Relaxed structures: P63mc CdSe(10-10) on P43212 Y2Ge2O7(100)

3 cells of CdSe(10-10) on 1 of Y2Ge2O7(100), with [0001] along [010]; the film is strained by −3.5% and −4.7% in the plane and +4.6% along its normal. The learned potential PET-MAD placed the film on the substrate, for up to three pairs of terminations. DFT then relaxed up to 6 Å on each side of the interface, with the rest of the substrate held and the rest of the film rigid, and the same atoms of each slab alone.

The interface (36 Cd, 24 Ge, 84 O, 36 Se and 24 Y atoms), relaxed in r2SCAN+rVV10:
204
Lattice="6.7994 0 0 0 12.379 0 0 0 57.6" pbc="T T F"
O 4.095 4.238 7.053
O 2.82 0.354 7.236
O 1.221 5.357 7.738
Ge 2.633 4.259 8.003
O 1.651 2.837 8.293
Y 5.716 4.999 8.268
Ge 2.457 1.242 8.581
O 3.617 7.754 8.693
O 6.208 6.939 9.127
Y 1.788 6.932 9.2
O 2.72 10.573 9.202
O 3.441 5.028 9.452
O 1.204 0.707 9.845
O 3.705 1.739 9.786
Ge 4.83 7.75 9.904
O 5.506 11.833 9.989
Y 5.859 1.573 10.24
O 6.214 3.999 10.248
Y 0.821 10.841 10.247
Ge 4.061 10.835 10.225
O 1.137 8.63 10.545
O 5.117 9.383 10.524
O 1.316 6.149 11.359
O 4.412 6.825 11.382
Ge 0.575 4.497 11.579
Y 4.114 4.566 11.594
O 3.151 11.497 11.64
O 2.058 3.616 11.698
Y 2.445 1.353 11.778
Ge 1.04 7.813 12.049
O 0.225 1.57 12.172
O 4.523 2.222 12.237
O 0.516 10.812 12.44
O 6.197 4.62 12.825
O 2.303 8.404 13.11
O 6.585 7.752 13.208
Ge 5.76 1.616 13.36
Y 4.401 7.608 13.527
O 4.652 9.835 13.654
Y 2.554 10.703 13.683
Ge 6.121 10.763 13.721
O 3.828 5.309 13.779
O 2.427 0.551 13.934
O 5.456 0 14.025
O 2.056 3.095 14.738
O 5.827 2.544 14.829
Ge 2.722 4.71 15.042
O 0.428 10.165 14.984
Y 5.954 4.771 15.08
O 1.252 5.638 15.109
Y 1.001 7.866 15.236
Ge 2.36 1.479 15.403
O 3.186 7.721 15.555
O 5.702 7.07 15.653
O 2.873 10.847 15.867
O 3.926 4.658 16.295
O 1.097 0.88 16.51
O 3.614 1.532 16.608
Ge 4.439 7.669 16.759
Y 5.798 1.676 16.927
Ge 4.078 10.9 17.121
Y 0.845 10.961 17.083
O 5.547 11.828 17.054
O 6.371 3.975 17.179
O 0.973 8.733 17.333
O 4.743 9.284 17.425
O 1.344 6.189 18.137
O 4.372 6.74 18.229
Ge 0.678 4.574 18.441
O 2.971 11.499 18.384
O 2.148 3.646 18.508
Y 4.245 4.513 18.48
Y 2.398 1.418 18.636
Ge 1.04 7.805 18.803
O 0.214 1.563 18.955
O 4.497 2.215 19.053
O 0.526 10.816 19.267
O 6.273 4.627 19.695
O 2.303 8.404 19.909
O 6.585 7.752 20.007
Ge 5.76 1.616 20.159
Y 4.401 7.608 20.326
O 4.652 9.835 20.454
Y 2.554 10.703 20.483
Ge 6.121 10.763 20.521
O 3.828 5.309 20.578
O 2.427 0.551 20.733
O 5.456 0 20.825
O 2.056 3.095 21.537
O 5.827 2.544 21.629
Ge 2.722 4.71 21.841
O 0.428 10.165 21.784
Y 5.954 4.771 21.879
O 1.252 5.638 21.908
Y 1.001 7.866 22.035
Ge 2.36 1.479 22.203
O 3.189 7.708 22.375
O 5.689 7.058 22.459
O 2.884 10.867 22.682
O 3.911 4.636 23.117
O 1.108 0.898 23.306
O 3.608 1.556 23.405
Ge 4.442 7.671 23.579
Y 5.811 1.688 23.721
Y 0.833 10.952 23.835
O 5.523 11.848 23.831
O 6.353 4.013 24.046
Ge 4.068 10.906 23.956
O 0.919 8.718 24.08
O 4.738 9.29 24.232
O 1.389 6.188 24.949
O 4.415 6.726 25.055
O 2.961 11.54 25.221
Y 4.234 4.534 25.299
Ge 0.655 4.627 25.319
Y 2.439 1.436 25.361
O 2.124 3.659 25.407
Ge 1.067 7.824 25.584
O 0.279 1.53 25.717
O 4.528 2.29 25.775
O 0.488 10.826 25.941
O 2.5 8.464 26.376
O 6.268 4.737 26.604
O 6.584 7.855 26.718
Ge 5.786 1.655 26.876
Y 4.517 7.742 27.08
O 4.651 9.896 27.218
Y 2.399 10.495 27.225
Ge 6.081 10.88 27.205
O 5.233 0.043 27.279
O 6.027 2.513 28.337
O 0.495 10.63 28.418
Se 3.016 5.178 28.452
Cd 0.299 4.672 28.742
Se 2.617 0.907 28.81
Cd 4.078 2.979 29.685
Se 2.893 9.05 29.718
Cd 0.339 1.347 30.019
Cd 0.27 9.355 30.169
Se 6.248 6.935 30.402
Cd 3.474 11.444 30.634
Cd 3.615 6.686 30.684
Se 6.224 3.561 31.085
Se 6.033 11.613 31.072
Se 2.926 2.809 32.966
Cd 0.011 6.908 33.089
Se 2.672 6.919 33.119
Se 2.74 11.091 33.157
Cd 0.188 11.091 33.431
Cd 0.415 2.82 33.491
Cd 3.472 0.762 34.572
Se 6.087 0.769 34.632
Cd 3.472 4.888 34.572
Se 6.087 4.896 34.632
Cd 3.472 9.015 34.572
Se 6.087 9.022 34.632
Cd 0.071 0.769 37.147
Se 2.685 0.763 37.086
Cd 0.071 4.896 37.147
Se 2.685 4.889 37.086
Cd 0.071 9.022 37.147
Se 2.685 9.016 37.086
Cd 3.472 2.825 38.492
Cd 3.472 6.952 38.492
Cd 3.472 11.078 38.492
Se 6.087 2.833 38.552
Se 6.087 6.959 38.552
Se 6.087 11.085 38.552
Se 2.685 2.826 41.005
Se 2.685 6.953 41.005
Se 2.685 11.079 41.005
Cd 0.071 2.833 41.066
Cd 0.071 6.959 41.066
Cd 0.071 11.085 41.066
Cd 3.472 0.762 42.411
Cd 3.472 4.888 42.411
Cd 3.472 9.015 42.411
Se 6.087 0.769 42.471
Se 6.087 4.896 42.471
Se 6.087 9.022 42.471
Se 2.685 0.763 44.925
Se 2.685 4.889 44.925
Se 2.685 9.016 44.925
Cd 0.071 0.769 44.986
Cd 0.071 4.896 44.986
Cd 0.071 9.022 44.986
Cd 3.549 2.825 46.253
Cd 3.549 6.951 46.253
Cd 3.549 11.077 46.253
Se 6.155 2.833 46.448
Se 6.155 6.959 46.448
Se 6.155 11.085 46.448
Se 2.716 2.824 48.752
Se 2.716 6.95 48.752
Se 2.716 11.077 48.752
Cd 0.064 2.827 49.04
Cd 0.064 6.953 49.04
Cd 0.064 11.08 49.04
Cd 4.009 0.76 49.585
Cd 4.009 4.886 49.585
Cd 4.009 9.012 49.585
Se 6.319 0.764 50.548
Se 6.319 4.89 50.548
Se 6.319 9.017 50.548

The strained slab of P63mc CdSe(10-10) alone (36 Cd and 36 Se atoms), relaxed in r2SCAN+rVV10:
72
Lattice="6.7994 0 0 0 12.379 0 0 0 34.56" pbc="T T F"
Se 2.941 0.786 6.508
Se 2.941 4.914 6.507
Se 2.94 9.039 6.508
Cd 0.635 0.782 7.483
Cd 0.635 4.907 7.483
Cd 0.634 9.034 7.483
Cd 3.496 2.849 8.008
Cd 3.496 6.976 8.008
Cd 3.495 11.103 8.009
Se 6.143 2.847 8.322
Se 6.143 6.973 8.321
Se 6.142 11.099 8.322
Se 2.79 2.841 10.61
Se 2.79 6.967 10.609
Se 2.79 11.094 10.61
Cd 0.19 2.846 10.817
Cd 0.19 6.972 10.817
Cd 0.19 11.099 10.817
Cd 3.498 0.776 12.077
Se 6.114 0.783 12.137
Cd 3.498 4.903 12.077
Se 6.114 4.91 12.137
Cd 3.498 9.029 12.077
Se 6.114 9.036 12.137
Se 2.712 0.777 14.591
Se 2.712 4.904 14.591
Se 2.712 9.03 14.591
Cd 0.098 0.784 14.652
Cd 0.098 4.91 14.652
Cd 0.098 9.036 14.652
Cd 3.498 2.839 15.996
Cd 3.498 6.966 15.996
Cd 3.498 11.092 15.996
Se 6.114 2.847 16.057
Se 6.114 6.973 16.057
Se 6.114 11.099 16.057
Se 2.712 2.841 18.51
Se 2.712 6.967 18.51
Se 2.712 11.093 18.51
Cd 0.098 2.847 18.571
Cd 0.098 6.973 18.571
Cd 0.098 11.099 18.571
Cd 3.498 0.776 19.916
Cd 3.498 4.903 19.916
Cd 3.498 9.029 19.916
Se 6.114 0.783 19.976
Se 6.114 4.91 19.976
Se 6.114 9.036 19.976
Se 2.712 0.777 22.43
Se 2.712 4.904 22.43
Se 2.712 9.03 22.43
Cd 0.098 0.784 22.49
Cd 0.098 4.91 22.49
Cd 0.098 9.036 22.49
Cd 3.575 2.839 23.758
Cd 3.575 6.965 23.758
Cd 3.575 11.091 23.758
Se 6.182 2.847 23.953
Se 6.182 6.973 23.953
Se 6.182 11.099 23.953
Se 2.743 2.838 26.257
Se 2.743 6.965 26.257
Se 2.743 11.091 26.257
Cd 0.09 2.841 26.545
Cd 0.09 6.967 26.545
Cd 0.09 11.094 26.545
Cd 4.036 0.774 27.09
Cd 4.036 4.9 27.09
Cd 4.036 9.027 27.09
Se 6.346 0.778 28.053
Se 6.346 4.904 28.053
Se 6.346 9.031 28.053
